Relaxed surfaces of La2CuNiGa6 (P4mm)

Miller indices refer to the conventional cell with roughly a = 4.3 Å, c = 10.3 Å. A slab's termination, or an adsorbate's site, needn't be the most stable one. Unless it was free, the lattice is the bulk crystal's, which may come from another functional.

A (112) slab with H added as an adsorbate (Cu3Ga18HLa6Ni3), relaxed in RPBE with the first 18 atoms held:
31
Lattice="6.1471 0 0 0 12.2217 0 0 0 22.2127" pbc="T T F"
Ga 0 11.641 6.532
Ga 0 5.439 6.642
Ga 1.615 1.509 6.981
Ga 4.532 1.509 6.981
Ga 1.682 7.562 6.988
Ga 4.465 7.562 6.988
La 3.074 10.643 7.09
La 3.074 4.463 7.162
Cu 0 9.367 7.675
Ni 0 3.265 7.76
Ga 3.074 0.826 9.227
Ga 3.074 6.847 9.278
Ga 1.537 3.033 9.72
Ga 4.61 3.033 9.72
La 0 12.206 9.716
La 0 6.012 9.765
Ga 1.537 9.092 9.75
Ga 4.61 9.092 9.75
Cu 3.079 10.918 10.313
Ni 3.048 4.772 10.403
Ga 0.003 8.574 12.157
La 3.09 1.462 12.285
Ga 4.557 4.497 12.29
La 3.109 7.485 12.333
Ga 0.01 2.48 12.403
Ga 1.738 4.393 12.424
Ga 1.719 10.561 12.439
Ga 4.434 10.557 12.46
Ni 0.136 6.205 12.656
Cu 0.004 0.077 12.753
H 1.485 6.02 13.52

A (112) slab with H added as an adsorbate (Cu3Ga18HLa6Ni3), relaxed in RPBE with the first 12 atoms held:
31
Lattice="6.1471 0 0 0 12.2217 0 0 0 22.2127" pbc="T T F"
Cu 0 0.032 6.942
Ni 0 6.209 7.236
Ga 1.72 10.524 7.159
Ga 4.427 10.524 7.159
Ga 1.609 4.403 7.33
Ga 4.538 4.403 7.33
La 3.074 1.432 7.405
Ga 0 2.394 7.444
La 3.074 7.477 7.383
Ga 0 8.593 7.511
Ni 3.074 4.772 9.227
Cu 3.074 10.932 9.255
La 6.145 6.082 9.805
Ga 1.424 2.978 9.89
Ga 4.732 2.991 9.941
La 0.002 12.139 9.875
Ga 1.476 9.121 9.991
Ga 4.655 9.124 9.99
Ga 3.08 0.877 10.421
Ga 3.07 6.952 10.39
Ni 0.037 3.215 11.99
Cu 6.13 9.345 12.091
La 3.039 4.437 12.308
La 3.042 10.624 12.572
Ga 1.681 1.304 12.688
Ga 4.507 1.489 12.712
Ga 1.677 7.54 12.711
Ga 4.412 7.567 12.716
Ga 6.091 5.486 12.933
Ga 6.073 11.618 13.143
H 1.114 3.013 13.168

A (112) slab with H added as an adsorbate (Cu3Ga18HLa6Ni3), relaxed in RPBE with the first 18 atoms held:
31
Lattice="6.1471 0 0 0 12.2217 0 0 0 22.2127" pbc="T T F"
Ga 0 11.641 6.532
Ga 0 5.439 6.642
Ga 1.615 1.509 6.981
Ga 4.532 1.509 6.981
Ga 1.682 7.562 6.988
Ga 4.465 7.562 6.988
La 3.074 10.643 7.09
La 3.074 4.463 7.162
Cu 0 9.367 7.675
Ni 0 3.265 7.76
Ga 3.074 0.826 9.227
Ga 3.074 6.847 9.278
Ga 1.537 3.033 9.72
Ga 4.61 3.033 9.72
La 0 12.206 9.716
La 0 6.012 9.765
Ga 1.537 9.092 9.75
Ga 4.61 9.092 9.75
Ni 3.077 4.765 10.385
Cu 3.045 10.925 10.38
Ga 0.008 2.42 12.228
Ga 0.027 8.592 12.239
La 3.096 1.429 12.302
Ga 1.65 4.434 12.337
Ga 4.52 4.426 12.337
La 3.116 7.473 12.315
Ni 0.005 6.205 12.48
Ga 4.509 10.58 12.454
Ga 1.868 10.422 12.597
Cu 0.105 0.049 12.832
H 1.579 11.964 13.573

A (112) slab with H added as an adsorbate (Cu3Ga18HLa6Ni3), relaxed in RPBE with the first 18 atoms held:
31
Lattice="6.1471 0 0 0 12.2217 0 0 0 22.2127" pbc="T T F"
Ga 0 11.641 6.532
Ga 0 5.439 6.642
Ga 1.615 1.509 6.981
Ga 4.532 1.509 6.981
Ga 1.682 7.562 6.988
Ga 4.465 7.562 6.988
La 3.074 10.643 7.09
La 3.074 4.463 7.162
Cu 0 9.367 7.675
Ni 0 3.265 7.76
Ga 3.074 0.826 9.227
Ga 3.074 6.847 9.278
Ga 1.537 3.033 9.72
Ga 4.61 3.033 9.72
La 0 12.206 9.716
La 0 6.012 9.765
Ga 1.537 9.092 9.75
Ga 4.61 9.092 9.75
Cu 3.074 10.917 10.331
Ni 3.074 4.769 10.406
Ga 0 2.42 12.134
La 3.074 1.494 12.291
Ga 1.57 4.515 12.314
Ga 4.577 4.515 12.314
Ga 0 8.606 12.289
La 3.074 7.471 12.402
Ga 1.733 10.556 12.472
Ga 4.414 10.556 12.472
Cu 0 0.064 12.723
Ni 0 6.287 12.781
H 0 7.357 13.909
